Relaxed crystal structures

Sr8Mn7TaSe8O48 (C2), relaxed in r2SCAN+U:
{"group": "C2", "cell": {"a": 9.931, "b": 17.136, "c": 10.783, "beta": 90.16}, "sites": [["Sr", "4c", 0.002, -0.0059, 0.251], ["Sr", "4c", 0.004, 0.5, 0.7483], ["Sr", "4c", 0.2491, 0.7473, 0.2506], ["Sr", "4c", 0.248, 0.7464, 0.7487], ["Mn", "2a", 0, 0.8254, 0], ["Ta", "2a", 0, 0.3335, 0], ["Mn", "2b", 0, 0.3299, 0.5], ["Mn", "2b", 0, 0.8313, 0.5], ["Mn", "4c", 0.2498, 0.5806, 0.4987], ["Mn", "4c", 0.2497, 0.581, -0.0017], ["Se", "2a", 0, 0.1597, 0], ["Se", "2a", 0, 0.6613, 0], ["Se", "2b", 0, 0.1631, 0.5], ["Se", "2b", 0, 0.6645, 0.5], ["Se", "4c", 0.2396, 0.9171, -0.0047], ["Se", "4c", 0.2489, 0.4137, 0.5002], ["O", "4c", 0.063, 0.7384, 0.0952], ["O", "4c", 0.0541, 0.2405, 0.1009], ["O", "4c", 0.0591, 0.2429, 0.5955], ["O", "4c", 0.0597, 0.7441, 0.5948], ["O", "4c", 0.0884, 0.0922, 0.0961], ["O", "4c", 0.0899, 0.0937, 0.5958], ["O", "4c", 0.0908, 0.5953, 0.5945], ["O", "4c", 0.0913, 0.5914, 0.0931], ["O", "4c", 0.0996, 0.9052, 0.0925], ["O", "4c", 0.1008, 0.4031, 0.5958], ["O", "4c", 0.1016, 0.4094, 0.0981], ["O", "4c", 0.1022, 0.9039, 0.5944], ["O", "4c", 0.149, 0.1534, 0.4057], ["O", "4c", 0.1479, 0.6538, 0.4036], ["O", "4c", 0.1468, 0.6514, 0.9013], ["O", "4c", 0.1504, 0.1558, 0.9092], ["O", "4c", 0.173, 0.8493, 0.894], ["O", "4c", 0.1603, 0.3435, 0.4058], ["O", "4c", 0.1592, 0.845, 0.4037], ["O", "4c", 0.1654, 0.3483, 0.9028], ["O", "4c", 0.1889, 0.4931, 0.4047], ["O", "4c", 0.1851, 0.998, 0.9041], ["O", "4c", 0.1925, 0.9938, 0.4049], ["O", "4c", 0.1923, 0.4939, 0.907]]}

Sr8Mn7VSe8O48 (P312), relaxed in r2SCAN+U:
{"group": "P312", "cell": {"a": 9.843, "c": 10.802}, "sites": [["Sr", "2g", 0, 0, 0.2511], ["Sr", "6l", 0.5007, 0.0018, 0.2496], ["V", "1e", "2/3", "1/3", 0], ["Mn", "3j", 0.1669, 0.8331, 0], ["Mn", "1f", "2/3", "1/3", 0.5], ["Mn", "3k", 0.1668, 0.8332, 0.5], ["Se", "1c", "1/3", "2/3", 0], ["Se", "3j", 0.8351, 0.1649, 0], ["Se", "1d", "1/3", "2/3", 0.5], ["Se", "3k", 0.8333, 0.1667, 0.5], ["O", "6l", 0.1912, 0.006, 0.0951], ["O", "6l", 0.6927, 0.006, 0.0941], ["O", "6l", 0.1936, 0.5075, 0.0952], ["O", "6l", 0.7026, 0.5106, 0.0982], ["O", "6l", 0.1941, 0.0073, 0.5952], ["O", "6l", 0.6939, 0.0073, 0.5953], ["O", "6l", 0.1935, 0.5074, 0.5952], ["O", "6l", 0.6939, 0.5072, 0.5952]]}

Sr7LaMn8Se8O48 (P1), relaxed in r2SCAN+U:
{"group": "P1", "cell": {"a": 9.882, "b": 9.85, "c": 10.745, "alpha": 90.12, "beta": 89.85, "gamma": 120.08}, "sites": [["La", "1a", -0.0011, 0.4994, 0.246], ["Sr", "1a", 0.0025, -0.002, 0.2485], ["Sr", "1a", 0.501, 0.0062, 0.2456], ["Sr", "1a", 0.4973, 0.4977, 0.2472], ["Sr", "1a", -0.003, -0.0024, 0.7519], ["Sr", "1a", 0.5055, 0.0083, 0.7549], ["Sr", "1a", -0.0005, 0.4974, 0.7534], ["Sr", "1a", 0.4994, 0.5008, 0.7519], ["Mn", "1a", 0.668, 0.3403, 0.0002], ["Mn", "1a", 0.1655, 0.3288, 0.0011], ["Mn", "1a", 0.1674, 0.8336, 0.0024], ["Mn", "1a", 0.6666, 0.8339, 0.0004], ["Mn", "1a", 0.6655, 0.3318, 0.499], ["Mn", "1a", 0.1677, 0.3348, 0.4992], ["Mn", "1a", 0.1663, 0.8338, 0.5001], ["Mn", "1a", 0.6667, 0.8334, 0.4977], ["Se", "1a", 0.3334, 0.1665, -0.005], ["Se", "1a", 0.8353, 0.1664, 0.0049], ["Se", "1a", 0.3333, 0.666, 0.0006], ["Se", "1a", 0.8335, 0.6698, 0.0015], ["Se", "1a", 0.3328, 0.167, 0.4984], ["Se", "1a", 0.8328, 0.1662, 0.5], ["Se", "1a", 0.3348, 0.6684, 0.4996], ["Se", "1a", 0.8332, 0.667, 0.4998], ["O", "1a", 0.1956, 0.0067, 0.0958], ["O", "1a", 0.6946, 0.0046, 0.0984], ["O", "1a", 0.1927, 0.5053, 0.0998], ["O", "1a", 0.6976, 0.516, 0.0996], ["O", "1a", 0.4893, 0.1875, 0.0922], ["O", "1a", 0.9968, 0.1797, 0.0956], ["O", "1a", 0.4912, 0.6852, 0.0957], ["O", "1a", 0.9935, 0.6885, 0.1015], ["O", "1a", 0.3142, 0.306, 0.0927], ["O", "1a", 0.8272, 0.3005, 0.1115], ["O", "1a", 0.3121, 0.8038, 0.0984], ["O", "1a", 0.8147, 0.8104, 0.0956], ["O", "1a", 0.474, 0.2937, 0.8905], ["O", "1a", 0.9939, 0.3063, 0.9087], ["O", "1a", 0.4915, 0.8061, 0.9052], ["O", "1a", 0.9948, 0.8094, 0.9089], ["O", "1a", 0.3078, 0.0002, 0.9032], ["O", "1a", 0.8132, 0.0057, 0.9064], ["O", "1a", 0.3117, 0.5064, 0.9059], ["O", "1a", 0.8198, 0.5149, 0.9065], ["O", "1a", 0.1829, 0.179, 0.9066], ["O", "1a", 0.7015, 0.1876, 0.9096], ["O", "1a", 0.1918, 0.6832, 0.9078], ["O", "1a", 0.6955, 0.6882, 0.9044], ["O", "1a", 0.1928, 0.0079, 0.5942], ["O", "1a", 0.6935, 0.0068, 0.5944], ["O", "1a", 0.1949, 0.5089, 0.5949], ["O", "1a", 0.693, 0.5069, 0.5931], ["O", "1a", 0.4917, 0.1862, 0.5936], ["O", "1a", 0.9926, 0.1879, 0.5942], ["O", "1a", 0.493, 0.6867, 0.5934], ["O", "1a", 0.9915, 0.6863, 0.5956], ["O", "1a", 0.3137, 0.3076, 0.5936], ["O", "1a", 0.8117, 0.3053, 0.5954], ["O", "1a", 0.3146, 0.8082, 0.5941], ["O", "1a", 0.8126, 0.8061, 0.594], ["O", "1a", 0.4933, 0.3051, 0.4026], ["O", "1a", 0.9934, 0.31, 0.4034], ["O", "1a", 0.4926, 0.8072, 0.4028], ["O", "1a", 0.9931, 0.8042, 0.4036], ["O", "1a", 0.3115, 0.0067, 0.4031], ["O", "1a", 0.8153, 0.009, 0.4036], ["O", "1a", 0.3124, 0.5083, 0.4027], ["O", "1a", 0.8156, 0.5061, 0.4027], ["O", "1a", 0.1949, 0.1885, 0.4029], ["O", "1a", 0.6951, 0.187, 0.4034], ["O", "1a", 0.1918, 0.685, 0.4033], ["O", "1a", 0.6954, 0.6862, 0.4025]]}

Sr7LuMn8Se8O48 (P1), relaxed in r2SCAN+U:
{"group": "P1", "cell": {"a": 9.882, "b": 9.831, "c": 10.593, "alpha": 90.21, "beta": 89.73, "gamma": 120.06}, "sites": [["Lu", "1a", -0.0003, 0.4969, 0.244], ["Sr", "1a", 0.0028, -0.0019, 0.2492], ["Sr", "1a", 0.5001, 0.0065, 0.2461], ["Sr", "1a", 0.4967, 0.4969, 0.2475], ["Sr", "1a", -0.0045, -0.004, 0.7519], ["Sr", "1a", 0.5058, 0.0087, 0.7551], ["Sr", "1a", 0, 0.4979, 0.7529], ["Sr", "1a", 0.5005, 0.502, 0.7517], ["Mn", "1a", 0.6678, 0.3396, 0.003], ["Mn", "1a", 0.1652, 0.3301, 0.0053], ["Mn", "1a", 0.1659, 0.8311, 0.0066], ["Mn", "1a", 0.6675, 0.8351, 0.0033], ["Mn", "1a", 0.667, 0.3318, 0.4941], ["Mn", "1a", 0.1676, 0.3356, 0.4951], ["Mn", "1a", 0.1655, 0.8323, 0.4961], ["Mn", "1a", 0.6667, 0.8331, 0.4956], ["Se", "1a", 0.3319, 0.1654, -0.0043], ["Se", "1a", 0.8379, 0.1695, 0.0103], ["Se", "1a", 0.333, 0.6672, 0.0051], ["Se", "1a", 0.8325, 0.6672, 0.005], ["Se", "1a", 0.3332, 0.1671, 0.4968], ["Se", "1a", 0.8333, 0.1675, 0.4958], ["Se", "1a", 0.3336, 0.6673, 0.4952], ["Se", "1a", 0.8348, 0.6665, 0.4948], ["O", "1a", 0.195, 0.0061, 0.0988], ["O", "1a", 0.698, 0.0077, 0.1042], ["O", "1a", 0.1873, 0.5062, 0.1083], ["O", "1a", 0.6929, 0.5139, 0.1004], ["O", "1a", 0.4872, 0.1867, 0.0942], ["O", "1a", 0.9976, 0.1804, 0.0996], ["O", "1a", 0.4905, 0.6871, 0.1008], ["O", "1a", 0.9921, 0.679, 0.1088], ["O", "1a", 0.3131, 0.305, 0.0956], ["O", "1a", 0.8344, 0.3094, 0.1193], ["O", "1a", 0.3133, 0.8065, 0.1012], ["O", "1a", 0.8137, 0.8078, 0.1002], ["O", "1a", 0.4731, 0.2911, 0.8892], ["O", "1a", 0.9946, 0.3086, 0.9114], ["O", "1a", 0.492, 0.8069, 0.9073], ["O", "1a", 0.9941, 0.8076, 0.9134], ["O", "1a", 0.304, -0.0026, 0.9032], ["O", "1a", 0.8147, 0.0078, 0.9091], ["O", "1a", 0.3126, 0.5072, 0.911], ["O", "1a", 0.8189, 0.5139, 0.9067], ["O", "1a", 0.1822, 0.1804, 0.9073], ["O", "1a", 0.7022, 0.188, 0.9148], ["O", "1a", 0.1918, 0.6823, 0.9096], ["O", "1a", 0.6967, 0.6896, 0.9055], ["O", "1a", 0.1934, 0.0072, 0.5936], ["O", "1a", 0.6947, 0.0076, 0.5933], ["O", "1a", 0.1943, 0.5089, 0.5929], ["O", "1a", 0.6938, 0.5066, 0.588], ["O", "1a", 0.4931, 0.1877, 0.5924], ["O", "1a", 0.9928, 0.1888, 0.5901], ["O", "1a", 0.4921, 0.6866, 0.5916], ["O", "1a", 0.9915, 0.6852, 0.5934], ["O", "1a", 0.313, 0.3078, 0.5926], ["O", "1a", 0.8127, 0.3065, 0.5931], ["O", "1a", 0.3139, 0.8077, 0.5899], ["O", "1a", 0.8124, 0.8048, 0.5922], ["O", "1a", 0.4935, 0.3034, 0.3984], ["O", "1a", 0.9943, 0.3153, 0.3955], ["O", "1a", 0.4921, 0.8059, 0.3984], ["O", "1a", 0.994, 0.8059, 0.4005], ["O", "1a", 0.3106, 0.0063, 0.3998], ["O", "1a", 0.8153, 0.0095, 0.3997], ["O", "1a", 0.3138, 0.5077, 0.3995], ["O", "1a", 0.8218, 0.5054, 0.394], ["O", "1a", 0.1966, 0.1894, 0.3993], ["O", "1a", 0.6939, 0.1848, 0.4002], ["O", "1a", 0.1869, 0.6797, 0.3954], ["O", "1a", 0.6975, 0.6866, 0.3977]]}

Sr7LaMn8Se8O48 (P1), relaxed in r2SCAN+U:
{"group": "P1", "cell": {"a": 10.11, "b": 11.209, "c": 10.741, "alpha": 61.49, "beta": 57.79, "gamma": 75.43}, "sites": [["La", "1a", 0.9976, -0.0007, 0.7505], ["Sr", "1a", 0, -0.0027, 0.2528], ["Sr", "1a", -0.0005, 0.495, 0.0034], ["Sr", "1a", 0.0022, 0.5035, 0.4984], ["Sr", "1a", 0.4997, 0.7524, 0.1211], ["Sr", "1a", 0.506, 0.7549, 0.624], ["Sr", "1a", 0.4955, 0.2487, 0.8761], ["Sr", "1a", 0.5028, 0.2537, 0.3727], ["Mn", "1a", 0.6685, 0.0058, 0.6635], ["Mn", "1a", 0.6651, -0.0006, 0.1671], ["Mn", "1a", 0.1627, 0.2506, 0.7927], ["Mn", "1a", 0.1701, 0.2507, 0.2928], ["Mn", "1a", 0.1701, 0.7461, 0.5437], ["Mn", "1a", 0.1647, 0.7501, 0.0416], ["Mn", "1a", 0.6683, 0.5002, 0.4148], ["Mn", "1a", 0.6658, 0.4999, 0.9172], ["Se", "1a", 0.3313, 0.0006, 0.8291], ["Se", "1a", 0.3339, 0, 0.3337], ["Se", "1a", 0.3365, 0.4984, 0.5821], ["Se", "1a", 0.3332, 0.5015, 0.083], ["Se", "1a", 0.8379, 0.7473, 0.7118], ["Se", "1a", 0.8309, 0.7502, 0.2093], ["Se", "1a", 0.8364, 0.2529, 0.458], ["Se", "1a", 0.8309, 0.2512, 0.9593], ["O", "1a", 0.1903, 0.9103, 0.0424], ["O", "1a", 0.1936, 0.9096, 0.5475], ["O", "1a", 0.1961, 0.4098, 0.7928], ["O", "1a", 0.196, 0.411, 0.2942], ["O", "1a", 0.6968, 0.6562, 0.9217], ["O", "1a", 0.6913, 0.6616, 0.4177], ["O", "1a", 0.6994, 0.1672, 0.667], ["O", "1a", 0.6924, 0.1592, 0.1684], ["O", "1a", 0.4861, 0.9432, 0.8777], ["O", "1a", 0.4927, 0.9396, 0.3789], ["O", "1a", 0.4951, 0.4371, 0.6272], ["O", "1a", 0.491, 0.4432, 0.1293], ["O", "1a", 1.0005, 0.6784, 0.7546], ["O", "1a", 0.9892, 0.6922, 0.2541], ["O", "1a", 0.9965, 0.1918, 0.5073], ["O", "1a", 0.989, 0.1923, 0.006], ["O", "1a", 0.3084, 0.1502, 0.8623], ["O", "1a", 0.3147, 0.1484, 0.3667], ["O", "1a", 0.32, 0.6478, 0.6116], ["O", "1a", 0.311, 0.6518, 0.1136], ["O", "1a", 0.8294, 0.8852, 0.753], ["O", "1a", 0.8112, 0.9001, 0.2393], ["O", "1a", 0.8181, 0.4044, 0.4839], ["O", "1a", 0.8092, 0.3983, 0.993], ["O", "1a", 0.4715, 0.0598, 0.6264], ["O", "1a", 0.4923, 0.06, 0.1284], ["O", "1a", 0.4953, 0.5568, 0.3761], ["O", "1a", 0.4923, 0.561, 0.878], ["O", "1a", 0.9982, 0.8067, 0.5054], ["O", "1a", 0.9908, 0.8117, 0.0013], ["O", "1a", 0.9981, 0.3119, 0.2547], ["O", "1a", 0.9889, 0.3113, 0.7543], ["O", "1a", 0.3049, 0.8491, 0.8232], ["O", "1a", 0.3141, 0.8512, 0.3235], ["O", "1a", 0.3109, 0.3498, 0.5728], ["O", "1a", 0.3146, 0.3501, 0.0739], ["O", "1a", 0.8151, 0.5975, 0.7001], ["O", "1a", 0.8137, 0.6022, 0.1954], ["O", "1a", 0.8216, 0.1047, 0.4445], ["O", "1a", 0.8139, 0.099, 0.9463], ["O", "1a", 0.1768, 0.0881, 0.7725], ["O", "1a", 0.1942, 0.0894, 0.2653], ["O", "1a", 0.1993, 0.5896, 0.5094], ["O", "1a", 0.1927, 0.5877, 0.0147], ["O", "1a", 0.7041, 0.8367, 0.6388], ["O", "1a", 0.6937, 0.8402, 0.1359], ["O", "1a", 0.6997, 0.3406, 0.3842], ["O", "1a", 0.6912, 0.3373, 0.8905]]}

Sr7LaMn8Se8O48 (P1), relaxed in r2SCAN+U:
{"group": "P1", "cell": {"a": 8.553, "b": 9.849, "c": 10.744, "alpha": 90.13, "beta": 89.88, "gamma": 90.2}, "sites": [["La", "1a", 1.0006, -0.0006, 0.2447], ["Sr", "1a", 0.0015, 0.4972, 0.2493], ["Sr", "1a", 0.5009, 0.7533, 0.2453], ["Sr", "1a", 0.4974, 0.2513, 0.2475], ["Sr", "1a", -0.003, 0.9964, 0.753], ["Sr", "1a", -0.0004, 0.5006, 0.7522], ["Sr", "1a", 0.5038, 0.7546, 0.7556], ["Sr", "1a", 0.5006, 0.2517, 0.7511], ["Mn", "1a", 0.6672, 0.0059, 0.0009], ["Mn", "1a", 0.1656, 0.2502, 0.0028], ["Mn", "1a", 0.1667, 0.7457, 0.0009], ["Mn", "1a", 0.6672, 0.5003, -0.0006], ["Mn", "1a", 0.666, -0.0008, 0.4979], ["Mn", "1a", 0.1665, 0.251, 0.4997], ["Mn", "1a", 0.1675, 0.7506, 0.4997], ["Mn", "1a", 0.6664, 0.5, 0.4987], ["Se", "1a", 0.3308, 0.0008, 0.996], ["Se", "1a", 0.3352, 0.4985, 0], ["Se", "1a", 0.836, 0.7479, 0.0039], ["Se", "1a", 0.8327, 0.2534, 0.0017], ["Se", "1a", 0.334, 0.0002, 0.499], ["Se", "1a", 0.3339, 0.5014, 0.4992], ["Se", "1a", 0.8324, 0.7499, 0.4994], ["Se", "1a", 0.8337, 0.2505, 0.5001], ["O", "1a", 0.1892, 0.907, 0.0982], ["O", "1a", 0.1978, 0.4101, 0.098], ["O", "1a", 0.6946, 0.6575, 0.097], ["O", "1a", 0.6967, 0.1667, 0.0998], ["O", "1a", 0.4854, 0.943, 0.0934], ["O", "1a", 0.4936, 0.4394, 0.0947], ["O", "1a", 0.9968, 0.6783, 0.0935], ["O", "1a", 0.9923, 0.1941, 0.1026], ["O", "1a", 0.308, 0.1483, 0.0974], ["O", "1a", 0.3166, 0.6482, 0.0947], ["O", "1a", 0.8284, 0.8861, 0.1103], ["O", "1a", 0.8137, 0.4031, 0.0959], ["O", "1a", 0.4709, 0.0609, 0.8935], ["O", "1a", 0.4935, 0.5576, 0.9029], ["O", "1a", 0.9951, 0.8064, 0.9071], ["O", "1a", 0.9936, 0.3144, 0.9098], ["O", "1a", 0.3065, 0.8491, 0.9041], ["O", "1a", 0.3127, 0.3479, 0.9055], ["O", "1a", 0.8133, 0.5991, 0.9048], ["O", "1a", 0.8193, 0.1051, 0.9072], ["O", "1a", 0.1776, 0.0875, 0.9112], ["O", "1a", 0.1967, 0.5869, 0.9039], ["O", "1a", 0.702, 0.8378, 0.909], ["O", "1a", 0.6953, 0.3398, 0.9044], ["O", "1a", 0.194, 0.912, 0.5944], ["O", "1a", 0.194, 0.411, 0.595], ["O", "1a", 0.693, 0.6609, 0.5944], ["O", "1a", 0.6938, 0.1599, 0.5931], ["O", "1a", 0.4926, 0.94, 0.5933], ["O", "1a", 0.4922, 0.4409, 0.594], ["O", "1a", 0.9919, 0.6922, 0.5945], ["O", "1a", 0.9921, 0.1901, 0.5953], ["O", "1a", 0.3145, 0.1503, 0.5926], ["O", "1a", 0.314, 0.6513, 0.5951], ["O", "1a", 0.8117, 0.8998, 0.5942], ["O", "1a", 0.813, 0.3997, 0.595], ["O", "1a", 0.4925, 0.0591, 0.4022], ["O", "1a", 0.4933, 0.5602, 0.4031], ["O", "1a", 0.9934, 0.8125, 0.4029], ["O", "1a", 0.9932, 0.3085, 0.4039], ["O", "1a", 0.3122, 0.8512, 0.4025], ["O", "1a", 0.312, 0.3517, 0.4035], ["O", "1a", 0.8149, 0.601, 0.4039], ["O", "1a", 0.816, 0.0988, 0.4022], ["O", "1a", 0.1925, 0.0892, 0.4019], ["O", "1a", 0.1944, 0.5905, 0.4043], ["O", "1a", 0.6952, 0.8395, 0.4024], ["O", "1a", 0.6954, 0.3385, 0.4034]]}

Sr7GdMn8Se8O48 (P1), relaxed in r2SCAN+U:
{"group": "P1", "cell": {"a": 8.555, "b": 9.836, "c": 10.659, "alpha": 90.21, "beta": 89.86, "gamma": 90.21}, "sites": [["Gd", "1a", 0.0008, 0.9978, 0.2437], ["Sr", "1a", 0.0018, 0.4968, 0.2497], ["Sr", "1a", 0.5004, 0.7523, 0.2456], ["Sr", "1a", 0.4974, 0.2525, 0.2477], ["Sr", "1a", 0.9974, 0.9962, 0.7526], ["Sr", "1a", 0.9991, 0.5004, 0.7521], ["Sr", "1a", 0.5038, 0.7566, 0.7557], ["Sr", "1a", 0.5009, 0.25, 0.7508], ["Mn", "1a", 0.6674, 0.0054, 0.0037], ["Mn", "1a", 0.1652, 0.2495, 0.0049], ["Mn", "1a", 0.166, 0.7465, 0.0037], ["Mn", "1a", 0.6678, 0.5005, -0.0001], ["Mn", "1a", 0.6662, 0.9989, 0.4943], ["Mn", "1a", 0.166, 0.2501, 0.4971], ["Mn", "1a", 0.1673, 0.751, 0.4978], ["Mn", "1a", 0.6669, 0.4997, 0.4984], ["Se", "1a", 0.3304, 0.0015, 0.9984], ["Se", "1a", 0.335, 0.4987, 0.0004], ["Se", "1a", 0.8372, 0.7486, 0.007], ["Se", "1a", 0.8325, 0.2522, 0.0033], ["Se", "1a", 0.3335, -0.0003, 0.4957], ["Se", "1a", 0.3338, 0.5011, 0.4989], ["Se", "1a", 0.8326, 0.7506, 0.4973], ["Se", "1a", 0.8347, 0.2496, 0.4972], ["O", "1a", 0.1854, 0.9092, 0.1031], ["O", "1a", 0.1983, 0.41, 0.0997], ["O", "1a", 0.6961, 0.6578, 0.0998], ["O", "1a", 0.6945, 0.167, 0.1005], ["O", "1a", 0.4838, 0.9434, 0.0966], ["O", "1a", 0.4937, 0.4403, 0.0955], ["O", "1a", 0.9968, 0.6779, 0.0958], ["O", "1a", 0.992, 0.1895, 0.1063], ["O", "1a", 0.3092, 0.1496, 0.0986], ["O", "1a", 0.3158, 0.6482, 0.0967], ["O", "1a", 0.8321, 0.8886, 0.1153], ["O", "1a", 0.8133, 0.4022, 0.0978], ["O", "1a", 0.4707, 0.0595, 0.8942], ["O", "1a", 0.4936, 0.5582, 0.9027], ["O", "1a", 0.995, 0.8076, 0.909], ["O", "1a", 0.9936, 0.3137, 0.912], ["O", "1a", 0.3057, 0.8491, 0.9069], ["O", "1a", 0.3115, 0.3479, 0.9053], ["O", "1a", 0.814, 0.6002, 0.9057], ["O", "1a", 0.8189, 0.1044, 0.9074], ["O", "1a", 0.1776, 0.0873, 0.912], ["O", "1a", 0.1963, 0.588, 0.9045], ["O", "1a", 0.7016, 0.8381, 0.9126], ["O", "1a", 0.6961, 0.3399, 0.9043], ["O", "1a", 0.1944, 0.9123, 0.5932], ["O", "1a", 0.1939, 0.4099, 0.5947], ["O", "1a", 0.6938, 0.6613, 0.5943], ["O", "1a", 0.6938, 0.1595, 0.5897], ["O", "1a", 0.4928, 0.9408, 0.5912], ["O", "1a", 0.4923, 0.4405, 0.5943], ["O", "1a", 0.9919, 0.6933, 0.5928], ["O", "1a", 0.9922, 0.1887, 0.5935], ["O", "1a", 0.3146, 0.1502, 0.5893], ["O", "1a", 0.313, 0.6514, 0.5954], ["O", "1a", 0.8115, 0.9008, 0.5926], ["O", "1a", 0.8136, 0.3986, 0.5942], ["O", "1a", 0.4919, 0.0579, 0.3981], ["O", "1a", 0.4934, 0.5596, 0.4024], ["O", "1a", 0.9938, 0.8151, 0.3988], ["O", "1a", 0.9936, 0.3089, 0.4019], ["O", "1a", 0.3128, 0.8498, 0.4006], ["O", "1a", 0.3115, 0.3518, 0.4017], ["O", "1a", 0.8151, 0.601, 0.4023], ["O", "1a", 0.819, 0.0968, 0.3969], ["O", "1a", 0.1896, 0.0872, 0.3971], ["O", "1a", 0.195, 0.5903, 0.4029], ["O", "1a", 0.6944, 0.8383, 0.4003], ["O", "1a", 0.6967, 0.3385, 0.4009]]}
